Relaxed structures: Pnma Sr2Ge(100) on P63mc ZnO(10-10)

1 cell of Sr2Ge(100) on 3 of ZnO(10-10), with [010] along [0001]; the film is strained by +1.3% and +1.2% in the plane and −0.8% along its normal. The learned potential PET-MAD placed the film on the substrate, for up to three pairs of terminations. DFT then relaxed up to 6 Å on each side of the interface, with the rest of the substrate held and the rest of the film rigid, and the same atoms of each slab alone.

The interface (12 Ge, 48 O, 24 Sr and 48 Zn atoms), relaxed in r2SCAN+rVV10:
132
Lattice="0 5.2019 0 -9.6961 0 0 0 0 60.48" pbc="T T F"
O -8.083 3.217 7.513
O -4.851 3.217 7.513
O -1.619 3.217 7.513
Zn -8.087 5.027 7.837
Zn -4.855 5.027 7.837
Zn -1.623 5.027 7.837
Zn -6.467 2.608 8.315
Zn -3.235 2.608 8.315
Zn -0.003 2.608 8.315
O -6.471 0.644 8.442
O -3.239 0.644 8.442
O -0.007 0.644 8.442
O -6.465 3.235 10.271
O -3.233 3.235 10.271
O -0.001 3.235 10.271
Zn -6.465 5.194 10.344
Zn -3.233 5.194 10.344
Zn -0.001 5.194 10.344
O -8.081 0.644 11.221
O -4.849 0.644 11.221
O -1.617 0.644 11.221
Zn -8.081 2.624 11.189
Zn -4.849 2.624 11.189
Zn -1.617 2.624 11.189
Zn -8.08 0.002 13.075
Zn -4.848 0.002 13.075
Zn -1.616 0.002 13.075
O -8.08 3.228 13.075
O -4.848 3.228 13.075
O -1.616 3.228 13.075
O -6.464 0.627 14.008
O -3.232 0.627 14.008
O 0 0.627 14.008
Zn -6.464 2.603 14.008
Zn -3.232 2.603 14.008
Zn 0 2.603 14.008
Zn -6.464 0.002 15.874
Zn -3.232 0.002 15.874
Zn 0 0.002 15.874
O -6.464 3.228 15.874
O -3.232 3.228 15.874
O 0 3.228 15.874
O -8.08 0.627 16.807
O -4.848 0.627 16.807
O -1.616 0.627 16.807
Zn -8.08 2.603 16.807
Zn -4.848 2.603 16.807
Zn -1.616 2.603 16.807
Zn -8.08 0.002 18.673
Zn -4.848 0.002 18.673
Zn -1.616 0.002 18.673
O -8.08 3.228 18.673
O -4.848 3.228 18.673
O -1.616 3.228 18.673
O -6.464 0.627 19.606
O -3.232 0.627 19.606
O 0 0.627 19.606
Zn -6.464 2.603 19.606
Zn -3.232 2.603 19.606
Zn 0 2.603 19.606
Zn -6.464 0.002 21.472
Zn -3.232 0.002 21.472
Zn 0 0.002 21.472
O -6.464 3.228 21.472
O -3.232 3.228 21.472
O 0 3.228 21.472
O -8.08 0.627 22.405
O -4.848 0.627 22.405
O -1.616 0.627 22.405
Zn -8.08 2.603 22.405
Zn -4.848 2.603 22.405
Zn -1.616 2.603 22.405
Zn -1.597 5.181 24.214
O -8.105 3.208 24.3
O -4.83 3.215 24.299
O -1.605 3.219 24.283
Zn -8.06 5.19 24.267
Zn -4.881 5.196 24.265
O -3.216 0.635 25.104
O -0.006 0.615 25.162
Zn -6.466 2.562 25.151
Zn -3.196 2.599 25.228
Zn -0.03 2.583 25.249
O -6.472 0.593 25.254
Zn -3.098 5.151 26.882
Zn -0.102 5.129 26.963
O -6.466 3.178 27.076
O -3.139 3.185 27.152
O -0.071 3.156 27.176
Zn -6.472 5.16 27.186
Zn -4.817 2.454 27.738
O -4.741 0.557 27.847
Zn -8.089 2.426 27.759
O -8.179 0.537 27.943
O -1.618 0.498 28.087
Zn -1.605 2.509 28.433
Sr -3.462 5.185 29.77
Sr -9.382 0.037 29.972
Ge -1.727 2.645 31.01
Ge -6.537 5.131 31.513
Sr -4.923 2.567 32.041
Sr -8.633 2.632 32.904
Sr -2.292 0.007 33.404
Sr -6.244 5.199 34.597
Ge -9.316 0 35.311
Ge -4.47 2.601 35.29
Sr -1.362 2.597 36.083
Sr -7.153 2.607 37.169
Sr -3.748 5.195 37.459
Sr -9.539 0.005 38.541
Ge -6.428 0.003 39.337
Ge -1.579 2.599 39.309
Sr -4.689 2.608 40.105
Sr -8.593 2.596 41.188
Sr -2.306 0.004 41.479
Sr -6.207 5.197 42.565
Ge -4.47 2.601 43.335
Ge -9.316 0 43.356
Sr -1.362 2.597 44.128
Sr -7.153 2.607 45.214
Sr -3.748 5.195 45.504
Sr -9.539 0.005 46.586
Ge -6.428 0.003 47.382
Ge -1.579 2.599 47.354
Sr -4.689 2.6 48.085
Sr -8.583 2.603 49.247
Sr -2.295 5.2 49.59
Sr -6.019 0.004 50.58
Ge -4.477 2.605 51.24
Ge -9.207 0.004 51.674
Sr -1.628 2.602 52.382
Sr -7.336 2.601 52.915

The strained slab of Pnma Sr2Ge(100) alone (12 Ge and 24 Sr atoms), relaxed in r2SCAN+rVV10:
36
Lattice="0 5.2019 0 -9.6961 0 0 0 0 38.4" pbc="T T F"
Sr -3.53 0.087 7.608
Sr -9.251 0.081 8.102
Ge -1.682 2.685 8.877
Ge -6.391 0.087 9.294
Sr -4.864 2.687 9.931
Sr -8.614 2.682 10.902
Sr -2.307 0.081 11.278
Sr -6.221 0.086 12.431
Ge -9.319 0.085 13.178
Ge -4.473 2.687 13.156
Sr -1.365 2.682 13.949
Sr -7.157 2.693 15.035
Sr -3.751 0.079 15.325
Sr -9.542 0.091 16.407
Ge -6.431 0.089 17.203
Ge -1.582 2.685 17.175
Sr -4.691 2.694 17.972
Sr -8.596 2.681 19.054
Sr -2.309 0.09 19.345
Sr -6.21 0.081 20.431
Ge -9.319 0.085 21.223
Ge -4.473 2.687 21.201
Sr -1.365 2.682 21.994
Sr -7.157 2.693 23.08
Sr -3.751 0.079 23.37
Sr -9.542 0.091 24.452
Ge -6.431 0.089 25.248
Ge -1.582 2.685 25.22
Sr -4.691 2.686 25.951
Sr -8.586 2.689 27.113
Sr -2.298 0.083 27.456
Sr -6.022 0.089 28.446
Ge -4.48 2.691 29.106
Ge -9.21 0.089 29.54
Sr -1.631 2.688 30.248
Sr -7.339 2.687 30.781
